Relaxed surfaces of CaRu3Rh3P4 (P-6m2)

Miller indices refer to the conventional cell with roughly a = 7.0 Å, c = 3.7 Å. A slab's termination, or an adsorbate's site, needn't be the most stable one. Unless it was free, the lattice is the bulk crystal's, which may come from another functional.

A (20-21) slab (4 Ca, 16 P, 12 Rh and 12 Ru atoms), relaxed in RPBE with the first 24 atoms held:
44
Lattice="6.9779 0 0 3.489 9.6421 0 0 0 23.5223" pbc="T T F"
P 6.978 2.554 6.373
Rh 6.978 0.189 6.48
Rh 5.602 4.509 6.842
Rh 8.354 4.509 6.842
Ca 3.489 6.737 6.863
Ru 6.978 7.129 6.881
P 5.539 8.987 7.222
P 8.417 8.987 7.222
Ru 2.1 1.791 7.352
Ru 4.877 1.791 7.352
P 3.489 3.8 7.531
P 6.978 5.452 8.614
Rh 6.978 2.957 8.72
Ru 3.489 0.252 9.085
Rh 5.552 7.432 9.15
Rh 8.404 7.432 9.15
Ca 0 0 9.399
Ru 2.093 4.695 9.556
Ru 4.885 4.695 9.556
P 2.035 2.2 9.661
P 4.943 2.2 9.661
P 3.489 6.706 10.053
P 6.978 8.38 10.969
Rh 6.978 5.884 11.074
Ru 3.489 3.181 11.438
Rh 2.078 0.734 11.483
Rh 4.9 0.734 11.483
Ca 6.978 2.943 11.753
Ru 4.879 7.644 11.85
Ru 9.077 7.644 11.85
P 2.028 5.141 12.066
P 4.95 5.141 12.066
P 3.489 9.623 12.406
P 3.489 1.697 13.394
Rh 6.978 8.772 13.409
Ru 3.489 6.196 13.72
Rh 2.032 3.606 13.839
Rh 4.946 3.606 13.839
Ru 1.387 0.812 14.126
Ru 5.591 0.812 14.126
Ca 6.978 5.848 14.319
P 4.92 8.058 14.262
P 9.035 8.058 14.262
P 6.978 2.695 14.659

A (20-21) slab (4 Ca, 16 P, 12 Rh and 12 Ru atoms), relaxed in RPBE with the first 25 atoms held:
44
Lattice="6.9779 0 0 3.489 9.6421 0 0 0 23.5223" pbc="T T F"
P 6.978 2.692 6.367
Ca 6.978 5.842 6.731
P 4.917 8.042 6.733
P 9.039 8.042 6.733
Ru 1.384 0.805 6.881
Ru 5.594 0.805 6.881
Rh 2.032 3.602 7.199
Rh 4.945 3.602 7.199
Ru 3.489 6.155 7.282
P 3.489 1.687 7.618
Rh 6.978 8.769 7.589
P 3.489 9.633 8.614
P 2.035 5.127 9.007
P 4.943 5.127 9.007
Ru 4.885 7.622 9.112
Ru 9.071 7.622 9.112
Ca 6.978 2.927 9.268
Rh 2.063 0.717 9.517
Rh 4.915 0.717 9.517
Ru 3.489 3.18 9.582
Rh 6.978 5.884 9.948
P 6.978 8.38 10.053
P 3.489 6.706 10.969
P 2.035 2.2 11.361
P 4.943 2.2 11.361
Ru 2.102 4.697 11.462
Ru 4.876 4.697 11.462
Ca 3.489 9.629 11.633
Ru 3.489 0.194 11.892
Rh 5.527 7.429 11.894
Rh 8.429 7.429 11.894
Rh 6.978 3.021 12.226
P 6.978 5.518 12.532
P 3.489 3.798 13.464
Ru 2.09 1.794 13.63
Ru 4.888 1.794 13.63
P 5.534 9.009 13.798
P 8.422 9.009 13.798
Rh 5.593 4.497 14.188
Rh 8.363 4.497 14.188
Ca 3.489 6.74 14.184
Ru 6.978 7.192 14.185
Rh 6.978 0.2 14.545
P 6.978 2.558 14.601

A (20-21) slab with N added as an adsorbate (4 Ca, 1 N, 16 P, 12 Rh and 12 Ru atoms), relaxed in RPBE with the first 25 atoms held:
45
Lattice="6.9779 0 0 3.489 9.6421 0 0 0 23.5223" pbc="T T F"
P 6.978 2.692 6.367
Ca 6.978 5.842 6.731
P 4.917 8.042 6.733
P 9.039 8.042 6.733
Ru 1.384 0.805 6.881
Ru 5.594 0.805 6.881
Rh 2.032 3.602 7.199
Rh 4.945 3.602 7.199
Ru 3.489 6.155 7.282
P 3.489 1.687 7.618
Rh 6.978 8.769 7.589
P 3.489 9.633 8.614
P 2.035 5.127 9.007
P 4.943 5.127 9.007
Ru 4.885 7.622 9.112
Ru 9.071 7.622 9.112
Ca 6.978 2.927 9.268
Rh 2.063 0.717 9.517
Rh 4.915 0.717 9.517
Ru 3.489 3.18 9.582
Rh 6.978 5.884 9.948
P 6.978 8.38 10.053
P 3.489 6.706 10.969
P 2.035 2.2 11.361
P 4.943 2.2 11.361
Ru 2.124 4.705 11.422
Ru 4.887 4.709 11.446
Ca 10.434 9.615 11.621
Ru 3.493 0.187 11.909
Rh 5.518 7.429 11.895
Rh 8.407 7.389 11.967
Rh 6.974 3.034 12.229
P 6.998 5.48 12.41
P 3.507 3.832 13.434
Ru 2.099 1.835 13.63
Ru 4.866 1.846 13.635
P 5.501 9.063 13.734
P 8.375 9.006 13.842
Rh 8.392 4.53 14.116
Rh 5.599 4.548 14.301
Ru 6.746 7.106 14.274
Ca 3.503 6.799 14.36
Rh 6.953 0.22 14.495
P 6.992 2.551 14.576
N 5.808 6.127 15.43

A (20-21) slab with N added as an adsorbate (4 Ca, 1 N, 16 P, 12 Rh and 12 Ru atoms), relaxed in RPBE with the first 25 atoms held:
45
Lattice="6.9779 0 0 3.489 9.6421 0 0 0 23.5223" pbc="T T F"
P 6.978 2.692 6.367
Ca 6.978 5.842 6.731
P 4.917 8.042 6.733
P 9.039 8.042 6.733
Ru 1.384 0.805 6.881
Ru 5.594 0.805 6.881
Rh 2.032 3.602 7.199
Rh 4.945 3.602 7.199
Ru 3.489 6.155 7.282
P 3.489 1.687 7.618
Rh 6.978 8.769 7.589
P 3.489 9.633 8.614
P 2.035 5.127 9.007
P 4.943 5.127 9.007
Ru 4.885 7.622 9.112
Ru 9.071 7.622 9.112
Ca 6.978 2.927 9.268
Rh 2.063 0.717 9.517
Rh 4.915 0.717 9.517
Ru 3.489 3.18 9.582
Rh 6.978 5.884 9.948
P 6.978 8.38 10.053
P 3.489 6.706 10.969
P 2.035 2.2 11.361
P 4.943 2.2 11.361
Ru 2.111 4.697 11.48
Ru 4.867 4.697 11.48
Ca 3.489 9.624 11.618
Ru 3.489 0.186 11.917
Rh 5.532 7.424 11.891
Rh 8.424 7.424 11.891
Rh 6.978 3.025 12.24
P 6.978 5.453 12.354
Ru 2.091 1.831 13.643
Ru 4.887 1.831 13.643
P 3.489 3.813 13.557
P 5.538 8.99 13.781
P 8.418 8.99 13.781
Ca 3.489 6.733 14.12
Ru 6.978 7.044 14.178
Rh 5.648 4.519 14.316
Rh 8.308 4.519 14.316
Rh 6.978 0.134 14.506
P 6.978 2.432 14.557
N 6.978 5.695 15.384
